Relaxed point defects in Ag2BeSiO4 (I-4)

Each is one defect in a periodic cell, named by the atoms that it adds and removes. Nearby atoms may have rearranged, and its site needn't be the most stable one. Unless it was free, the lattice is the bulk crystal's, which may come from another functional.

Be in place of one Si atom (Ag16Be9O32Si7, charge -2), loosely relaxed in r2SCAN:
64
Lattice="-9.7324 0 0 0 -9.7324 0 -4.8662 -4.8662 7.5017" pbc="T T T"
Be -7.3 -7.298 0.016
Be -2.432 -7.297 0.016
O -7.895 -8.514 0.943
O -1.837 -6.081 0.939
O -7.884 -3.653 0.941
O -2.967 -3.652 0.934
O -6.765 -1.209 0.933
O -1.847 -1.209 0.938
O -2.999 -8.51 0.957
O -6.735 -6.085 0.954
Ag -4.868 -2.432 1.706
Si -7.302 -9.724 1.874
Si -2.439 -9.736 1.876
Ag -4.87 -7.297 1.873
Si -7.294 -4.859 1.876
Si -2.429 -4.871 1.871
Ag -9.736 -2.43 1.872
Ag -9.732 -7.297 2.042
O -8.509 -10.317 2.807
O -3.648 -10.328 2.808
O -10.952 -9.198 2.812
O -6.077 -9.165 2.794
O -8.513 -5.399 2.812
O -3.655 -5.432 2.79
O -10.955 -4.282 2.807
O -6.083 -4.271 2.808
Be -4.864 -9.733 3.733
Be -4.866 -4.865 3.732
Ag -7.301 -2.442 3.749
Ag -12.161 -12.161 3.753
Be -9.716 -9.706 3.787
Be -9.749 -4.889 3.789
Ag -12.033 -7.314 3.913
Ag -7.43 -7.277 3.922
O -10.312 -10.976 4.693
O -5.44 -10.947 4.696
O -9.164 -8.533 4.684
O -4.287 -8.508 4.656
O -10.299 -6.066 4.687
O -5.44 -6.097 4.652
O -4.293 -3.654 4.697
O -9.154 -3.62 4.69
Ag -7.363 -9.685 5.545
Ag -12.103 -4.908 5.548
Si -4.866 -12.166 5.624
Be -9.728 -7.3 5.625
Si -4.863 -7.3 5.599
Si -9.732 -12.165 5.651
Ag -12.117 -9.663 5.702
Ag -7.344 -4.921 5.707
O -10.936 -12.74 6.597
O -6.085 -12.74 6.555
O -13.379 -11.593 6.553
O -8.525 -11.591 6.594
O -10.96 -7.867 6.569
O -6.048 -7.879 6.562
O -13.405 -6.719 6.554
O -8.49 -6.731 6.555
Ag -9.714 -9.608 7.339
Ag -9.749 -5.007 7.328
Ag -4.87 -9.734 7.495
Be -12.138 -7.313 7.46
Be -7.32 -7.281 7.459
Ag -14.59 -4.872 7.498

Be in place of one Si atom (Ag16Be9O32Si7, charge -1, atomic moments summing to 0.9 μB), loosely relaxed in r2SCAN:
64
Lattice="-9.7324 0 0 0 -9.7324 0 -4.8662 -4.8662 7.5017" pbc="T T T"
Be -7.296 -7.3 0.015
Be -2.437 -7.295 0.014
Ag -0.006 -4.868 0.002
Ag -9.716 -0.005 0.005
O -7.892 -8.511 0.944
O -3.018 -8.521 0.937
O -6.72 -6.076 0.936
O -1.84 -6.086 0.94
O -7.881 -3.65 0.947
O -2.986 -3.665 0.932
O -6.744 -1.195 0.931
O -1.849 -1.211 0.944
Ag -4.867 -2.432 1.75
Si -7.3 -9.718 1.879
Si -2.447 -9.733 1.873
Ag -4.87 -7.295 1.878
Si -7.287 -4.864 1.874
Si -2.429 -4.877 1.876
Ag -9.735 -2.43 1.873
Ag -9.733 -7.294 1.995
O -8.51 -10.313 2.813
O -3.654 -10.331 2.806
O -10.965 -9.181 2.817
O -6.081 -9.159 2.809
O -8.501 -5.414 2.819
O -3.648 -5.439 2.806
O -10.953 -4.286 2.811
O -6.076 -4.273 2.805
Ag -12.161 -12.155 3.747
Be -4.862 -9.734 3.737
Be -4.867 -4.866 3.735
Ag -7.3 -2.45 3.744
Be -9.729 -9.712 3.777
Be -9.734 -4.882 3.78
Ag -12.046 -7.316 3.888
Ag -7.412 -7.279 3.903
O -10.319 -10.964 4.705
O -5.448 -10.945 4.704
O -9.165 -8.516 4.686
O -4.274 -8.511 4.667
O -10.302 -6.076 4.695
O -5.449 -6.101 4.66
O -4.287 -3.659 4.707
O -9.148 -3.628 4.701
Ag -7.375 -9.692 5.5
Ag -12.097 -4.901 5.497
Si -9.733 -12.164 5.648
Si -4.866 -12.166 5.629
Be -9.73 -7.297 5.633
Si -4.862 -7.303 5.606
Ag -12.145 -9.654 5.72
Ag -7.311 -4.929 5.724
O -13.373 -11.592 6.549
O -13.39 -6.719 6.547
O -10.929 -12.766 6.597
O -6.092 -12.741 6.552
O -8.532 -11.564 6.592
O -10.945 -7.876 6.584
O -6.065 -7.881 6.554
O -8.507 -6.72 6.571
Ag -9.717 -9.606 7.312
Ag -9.743 -5.004 7.303
Be -12.143 -7.301 7.483
Be -7.316 -7.292 7.482

Si in place of one O atom (Ag16Be8O31Si9, charge +2), loosely relaxed in r2SCAN:
64
Lattice="-9.7324 0 0 0 -9.7324 0 -4.8662 -4.8662 7.5017" pbc="T T T"
Ag -9.607 -4.943 0.118
Be -7.305 -2.379 0.148
O -3.162 -8.599 0.839
O -7.838 -8.42 0.898
O -1.908 -6.144 0.926
O -6.727 -5.993 0.853
O -1.911 -1.246 0.931
O -3.01 -3.682 0.962
O -7.888 -3.583 1.109
O -6.856 -1.169 1.176
Ag -9.856 -2.502 1.748
Si -2.608 -9.776 1.789
Si -7.276 -9.531 1.923
Ag -9.763 -7.276 1.87
Ag -4.89 -7.235 1.859
Si -7.275 -4.878 1.921
Si -2.451 -4.923 1.877
Ag -4.906 -2.494 1.891
O -11.109 -9.187 2.7
O -3.739 -10.358 2.795
O -10.94 -4.343 2.773
O -6.084 -9.021 2.89
O -8.47 -5.513 2.859
O -3.626 -5.491 2.859
O -6.053 -4.369 2.869
O -8.593 -9.773 3.011
Be -10.117 -10.24 3.11
Be -9.723 -4.865 3.723
Ag -2.499 -2.503 3.674
Ag -7.259 -2.427 3.732
Be -4.873 -9.723 3.784
Ag -12.145 -7.318 3.796
Be -4.838 -4.918 3.813
Ag -7.267 -7.234 3.968
O -9.193 -3.515 4.523
O -5.418 -11.019 4.624
O -10.019 -10.666 4.692
O -10.291 -6.057 4.713
O -4.261 -3.688 4.732
Si -8.812 -9.306 4.756
O -4.249 -8.554 4.774
O -5.385 -6.121 4.79
Si -4.885 -12.201 5.617
Si -9.726 -12.147 5.586
Si -9.771 -7.305 5.632
Ag -12.153 -9.661 5.725
Si -4.778 -7.317 5.719
Ag -12.159 -4.892 5.668
Ag -7.351 -4.846 5.674
Ag -6.931 -9.814 5.91
O -11.105 -12.588 6.298
O -6.121 -12.765 6.543
O -8.428 -6.802 6.45
O -13.462 -11.547 6.566
O -13.304 -6.706 6.634
O -8.632 -11.693 6.656
O -10.896 -7.768 6.734
O -5.919 -7.875 6.76
Be -12.197 -12.072 7.427
Ag -9.883 -4.888 7.446
Ag -14.586 -14.585 7.498
Be -7.364 -12.223 7.493
Ag -9.685 -9.717 7.487
Be -7.289 -7.358 7.496

Si in place of one O atom (Ag16Be8O31Si9, charge +4), loosely relaxed in r2SCAN:
64
Lattice="-9.7324 0 0 0 -9.7324 0 -4.8662 -4.8662 7.5017" pbc="T T T"
Be -2.37 -2.446 0.029
Be -7.366 -2.346 0.007
Be -2.356 -7.352 0.087
Ag -4.861 -9.687 0.166
Ag -4.991 -4.594 0.492
O -6.736 -5.988 0.797
O -1.892 -6.08 0.933
O -7.915 -3.563 0.901
O -6.708 -1.118 0.891
O -2.998 -8.55 0.966
O -7.896 -8.433 0.997
O -3.021 -3.643 0.953
O -1.826 -1.233 0.958
Si -7.372 -4.823 1.781
Ag -9.784 -2.512 1.753
Si -2.41 -9.764 1.884
Si -7.292 -9.668 1.865
Ag -9.794 -7.348 1.894
Si -2.45 -4.88 1.887
Ag -4.91 -7.283 1.974
Ag -4.928 -2.291 2.035
O -8.583 -5.433 2.671
O -6.114 -4.305 2.709
O -8.464 -10.333 2.808
O -3.684 -5.446 2.797
O -11.002 -4.276 2.839
O -3.593 -10.321 2.86
O -10.928 -9.235 2.866
O -6.088 -9.128 2.851
Be -9.823 -10.108 3.417
Be -9.745 -4.884 3.633
Be -4.782 -9.717 3.738
Ag -2.461 -7.305 3.744
Ag -7.405 -7.113 3.666
Be -4.909 -4.873 3.724
Ag -7.262 -2.489 3.72
Ag -2.499 -2.497 3.713
O -10.228 -6.18 4.541
O -5.422 -10.951 4.634
O -5.489 -6.098 4.638
O -9.16 -3.716 4.612
O -4.369 -3.651 4.646
O -4.292 -8.49 4.696
O -10.012 -10.826 4.907
Ag -6.928 -9.36 5.154
Si -9.812 -12.408 5.609
Si -4.892 -12.168 5.6
Si -4.844 -7.24 5.611
Ag -12.265 -4.858 5.566
Ag -12.263 -9.7 5.685
Ag -7.206 -4.831 5.652
Si -9.873 -6.862 5.921
Si -8.841 -10.144 6.012
O -11.052 -12.826 6.507
O -6.113 -12.706 6.549
O -13.399 -11.594 6.515
O -8.415 -6.72 6.517
O -13.359 -6.634 6.511
O -8.606 -11.725 6.597
O -10.954 -7.817 6.577
O -6.005 -7.832 6.609
Ag -14.59 -14.559 7.491
Be -12.235 -12.14 7.485
Ag -4.922 -9.789 7.461

Si in place of one O atom (Ag16Be8O31Si9, charge -2), loosely relaxed in r2SCAN:
64
Lattice="-9.7324 0 0 0 -9.7324 0 -4.8662 -4.8662 7.5017" pbc="T T T"
Ag -0.075 -9.726 0.035
Be -2.438 -7.306 0.041
Ag -4.967 -9.499 0.1
Be -2.461 -2.379 0.083
O -7.86 -8.568 0.826
O -6.72 -6.099 0.907
O -1.838 -6.085 0.948
O -7.803 -3.67 0.862
O -6.685 -1.239 0.894
O -3.001 -8.493 0.995
O -2.98 -3.635 1.007
O -1.867 -1.206 1.004
Ag -9.787 -2.651 1.737
Si -7.343 -9.784 1.788
Si -7.292 -4.874 1.826
Ag -4.922 -2.497 1.838
Si -2.538 -9.762 1.891
Ag -4.911 -7.283 1.904
Si -2.426 -4.887 1.89
Ag -9.567 -7.432 2.222
O -8.662 -10.505 2.464
O -8.578 -5.307 2.718
O -3.787 -10.333 2.757
O -6.148 -9.251 2.753
O -3.637 -5.479 2.814
O -6.078 -4.353 2.797
O -11.124 -9.284 2.905
O -10.986 -4.312 2.866
Be -9.823 -10.014 3.49
Be -4.937 -9.734 3.726
Be -4.836 -4.862 3.735
Ag -7.285 -2.397 3.692
Ag -2.501 -2.427 3.736
Ag -12.002 -7.283 3.825
Ag -7.065 -7.077 3.832
Be -9.716 -4.799 3.766
O -10.329 -11.118 4.542
Si -8.767 -8.526 4.569
O -5.42 -10.975 4.68
O -4.344 -8.52 4.71
O -5.312 -6.026 4.742
O -9.05 -3.625 4.657
O -4.314 -3.626 4.665
O -10.322 -5.807 4.894
Si -9.723 -12.21 5.595
Si -4.868 -12.17 5.632
Ag -12.044 -9.682 5.562
Ag -12.273 -4.855 5.644
Ag -7.158 -9.856 5.655
Si -4.856 -7.291 5.673
Ag -7.308 -4.886 5.676
Si -9.731 -7.034 5.814
O -11.001 -12.718 6.472
O -11.014 -7.75 6.545
O -6.085 -12.726 6.57
O -8.583 -11.712 6.636
O -13.395 -11.573 6.552
O -13.383 -6.718 6.597
O -6.043 -7.749 6.687
O -8.652 -6.491 6.935
Ag -9.597 -9.614 7.205
Be -12.174 -12.157 7.465
Ag -4.867 -9.758 7.478
Be -12.173 -7.274 7.495

Si in place of one O atom (Ag16Be8O31Si9, charge +3, atomic moments summing to 0.7 μB), loosely relaxed in r2SCAN:
64
Lattice="-9.7324 0 0 0 -9.7324 0 -4.8662 -4.8662 7.5017" pbc="T T T"
Be -2.457 -7.373 0.007
Ag -4.866 -4.843 0.005
Be -2.437 -2.508 0.004
Ag -9.575 -4.945 0.089
Be -7.332 -2.36 0.153
O -3.145 -8.613 0.829
O -6.742 -5.976 0.845
O -7.835 -8.412 0.92
O -1.874 -6.154 0.934
O -3.021 -3.726 0.931
O -1.909 -1.288 0.962
O -7.903 -3.564 1.124
O -6.844 -1.138 1.153
Ag -9.87 -2.521 1.679
Si -2.603 -9.786 1.795
Si -7.258 -9.522 1.939
Ag -9.752 -7.277 1.884
Ag -4.888 -7.231 1.873
Si -7.276 -4.866 1.924
Si -2.446 -4.94 1.878
Ag -4.91 -2.481 1.9
O -11.082 -9.22 2.696
O -3.739 -10.351 2.807
O -6.037 -4.357 2.841
O -10.95 -4.323 2.778
O -6.088 -8.991 2.92
O -8.473 -5.5 2.86
O -3.618 -5.509 2.857
O -8.566 -9.819 3.03
Be -10.111 -10.314 3.064
Be -9.723 -4.851 3.721
Ag -2.506 -2.515 3.654
Be -4.878 -9.71 3.799
Ag -12.139 -7.329 3.795
Be -4.838 -4.92 3.794
Ag -7.233 -2.49 3.751
Ag -7.322 -7.226 3.97
O -9.189 -3.508 4.525
O -5.482 -10.989 4.656
O -10.014 -10.67 4.688
Si -8.828 -9.338 4.702
O -10.284 -6.06 4.712
O -4.271 -3.67 4.704
O -4.239 -8.551 4.776
O -5.409 -6.126 4.758
Si -4.878 -12.189 5.609
Si -9.695 -12.143 5.596
Ag -12.153 -9.667 5.687
Si -4.811 -7.316 5.695
Si -9.775 -7.232 5.706
Ag -12.182 -4.875 5.662
Ag -7.314 -4.845 5.686
Ag -7.002 -9.855 5.979
O -11.039 -12.592 6.353
O -13.425 -11.542 6.527
O -8.433 -6.77 6.49
O -6.086 -12.771 6.56
O -8.546 -11.637 6.604
O -5.988 -7.914 6.684
O -10.921 -7.763 6.726
O -13.36 -6.708 6.651
Be -12.185 -12.068 7.432
Ag -14.571 -14.575 7.491
Ag -9.906 -14.566 7.484

Si in place of one O atom (Ag16Be8O31Si9, charge -1, atomic moments summing to 0.6 μB), loosely relaxed in r2SCAN:
64
Lattice="-9.7324 0 0 0 -9.7324 0 -4.8662 -4.8662 7.5017" pbc="T T T"
Ag -0.059 -9.705 0.026
Ag -4.885 -9.522 0.13
Be -2.419 -7.305 0.086
Be -2.482 -2.376 0.074
O -7.815 -3.657 0.812
O -6.702 -1.237 0.845
O -7.876 -8.561 0.874
O -6.723 -6.089 0.913
O -1.839 -6.048 0.96
O -3.034 -3.62 0.993
O -1.861 -1.203 1
O -2.937 -8.473 1.078
Ag -9.77 -2.619 1.703
Si -7.297 -9.786 1.788
Si -7.305 -4.838 1.801
Ag -4.921 -2.424 1.847
Si -2.456 -9.757 1.941
Ag -4.877 -7.272 1.867
Si -2.449 -4.848 1.892
Ag -9.607 -7.401 2.2
O -8.573 -10.508 2.546
O -6.066 -9.276 2.717
O -8.608 -5.274 2.674
O -3.651 -5.463 2.816
O -6.089 -4.323 2.769
O -11.004 -4.246 2.846
O -3.669 -10.321 2.861
O -10.969 -9.273 2.901
Be -9.783 -10.129 3.501
Ag -7.107 -7.057 3.627
Be -4.903 -9.736 3.748
Be -4.865 -4.856 3.727
Be -9.737 -4.772 3.733
Ag -7.262 -2.437 3.721
Ag -2.5 -12.181 3.784
Ag -12.093 -7.293 3.822
O -10.294 -11.099 4.622
Si -8.627 -8.553 4.604
O -5.411 -10.977 4.694
O -4.354 -8.501 4.71
O -5.408 -6.037 4.706
O -9.07 -3.635 4.677
O -4.342 -3.649 4.68
O -10.349 -5.851 4.789
Si -9.72 -12.237 5.65
Si -4.862 -12.179 5.644
Ag -12.098 -9.716 5.591
Ag -12.269 -4.852 5.632
Si -4.915 -7.283 5.652
Ag -7.303 -4.876 5.659
Ag -7.176 -9.975 5.76
Si -9.778 -7.041 5.757
O -11 -12.756 6.515
O -11.065 -7.758 6.458
O -6.085 -12.705 6.596
O -13.385 -11.582 6.561
O -6.112 -7.779 6.64
O -13.451 -6.693 6.585
O -8.594 -11.734 6.704
O -8.659 -6.516 6.854
Ag -9.665 -9.613 7.245
Be -12.203 -7.261 7.441
Be -12.179 -12.172 7.489
Ag -4.866 -9.756 7.488

Si in place of one Ag atom (Ag15Be8O32Si9, charge +3), loosely relaxed in r2SCAN:
64
Lattice="-9.7324 0 0 0 -9.7324 0 -4.8662 -4.8662 7.5017" pbc="T T T"
Ag -4.866 -9.731 0.175
Be -2.661 -7.112 0.209
Be -7.084 -2.609 0.205
O -1.786 -5.984 0.818
O -7.947 -3.745 0.823
O -8.463 -9.13 0.877
O -1.283 -0.613 0.865
O -2.942 -8.359 1.038
O -6.755 -6.148 0.956
O -2.964 -3.571 0.957
O -6.792 -1.368 1.04
Si -7.323 -4.886 1.832
Si -2.403 -4.839 1.829
Ag -4.973 -7.378 1.947
Ag -4.765 -2.352 1.931
Si -7.467 -9.974 1.982
Si -2.269 -9.491 1.975
Ag -9.746 -7.188 1.974
Ag -9.725 -2.539 1.978
O -3.667 -5.498 2.623
O -6.063 -4.227 2.63
O -3.526 -10.212 2.758
O -6.213 -9.249 2.766
O -8.498 -5.417 2.823
O -10.958 -4.317 2.819
O -10.896 -8.988 3.044
O -8.568 -10.485 3.053
Be -4.86 -4.861 3.545
Ag -12.034 -12.071 3.647
Ag -7.433 -7.393 3.649
Be -4.865 -9.73 3.746
Be -9.731 -4.865 3.746
Ag -2.523 -7.166 3.839
Ag -7.2 -2.568 3.847
Be -9.735 -9.732 3.944
O -5.608 -6.027 4.441
O -4.109 -3.699 4.441
O -5.345 -11.074 4.732
O -4.382 -8.386 4.727
O -10.282 -6.097 4.668
O -9.181 -3.635 4.673
O -10.372 -10.931 4.862
O -9.101 -8.535 4.864
Si -4.62 -12.331 5.513
Ag -7.222 -9.836 5.549
Si -5.105 -7.131 5.511
Ag -12.056 -4.861 5.522
Ag -7.406 -4.88 5.51
Ag -12.247 -9.627 5.553
Si -9.712 -12.192 5.66
Si -9.756 -7.272 5.661
O -6.238 -7.809 6.444
O -13.229 -11.656 6.459
O -8.451 -11.623 6.537
O -11.024 -7.834 6.534
O -5.472 -13.326 6.614
O -13.985 -6.148 6.625
O -10.855 -12.812 6.671
O -8.613 -6.65 6.669
Be -11.981 -11.937 7.284
Ag -4.866 -9.734 7.316
Be -7.475 -7.512 7.283
Ag -9.727 -9.727 7.497
Si -4.869 -4.869 7.494

Si in place of one Be atom (Ag16Be7O32Si9, charge +2), loosely relaxed in r2SCAN:
64
Lattice="-9.7324 0 0 0 -9.7324 0 -4.8662 -4.8662 7.5017" pbc="T T T"
Be -2.416 -7.311 0.015
Ag -9.73 -4.867 0
Be -7.316 -2.418 0.015
Ag -4.868 -4.866 0.073
O -7.873 -8.492 0.941
O -6.734 -6.053 0.911
O -3 -3.676 0.912
O -1.861 -1.234 0.944
O -2.996 -8.53 0.954
O -1.855 -6.104 0.963
O -7.878 -3.626 0.966
O -6.739 -1.199 0.953
Ag -9.688 -7.207 1.721
Ag -9.779 -2.519 1.719
Si -2.477 -9.77 1.854
Si -7.256 -9.688 1.85
Ag -4.859 -7.281 1.87
Si -7.299 -4.856 1.878
Si -2.432 -4.873 1.877
Ag -4.88 -2.444 1.869
O -8.516 -10.252 2.82
O -3.64 -10.318 2.84
O -10.951 -9.204 2.826
O -6.095 -9.142 2.839
O -8.504 -5.448 2.819
O -3.655 -5.43 2.805
O -10.956 -4.285 2.814
O -6.074 -4.303 2.803
Ag -7.231 -7.235 3.7
Be -9.731 -4.863 3.734
Ag -2.501 -2.502 3.692
Si -9.732 -9.731 3.751
Be -4.868 -9.73 3.766
Ag -2.499 -7.231 3.808
Be -4.865 -4.865 3.75
Ag -7.234 -2.501 3.802
O -5.45 -10.959 4.683
O -10.262 -10.945 4.679
O -9.213 -8.511 4.678
O -4.287 -8.506 4.685
O -10.321 -6.09 4.662
O -5.429 -6.075 4.698
O -4.302 -3.655 4.697
O -9.146 -3.634 4.66
Si -9.694 -12.205 5.647
Si -4.86 -12.165 5.623
Si -4.875 -7.298 5.625
Ag -12.184 -4.852 5.631
Ag -7.287 -4.872 5.633
Si -9.774 -7.25 5.651
Ag -7.213 -9.775 5.782
Ag -12.256 -9.683 5.776
O -10.935 -12.725 6.546
O -13.362 -11.585 6.534
O -6.104 -7.877 6.538
O -8.529 -6.734 6.548
O -6.056 -12.733 6.59
O -8.497 -11.593 6.558
O -10.968 -7.871 6.56
O -13.408 -6.734 6.588
Ag -4.863 -4.869 7.428
Be -12.153 -12.144 7.484
Be -7.312 -7.314 7.487
Ag -9.735 -4.866 7.5
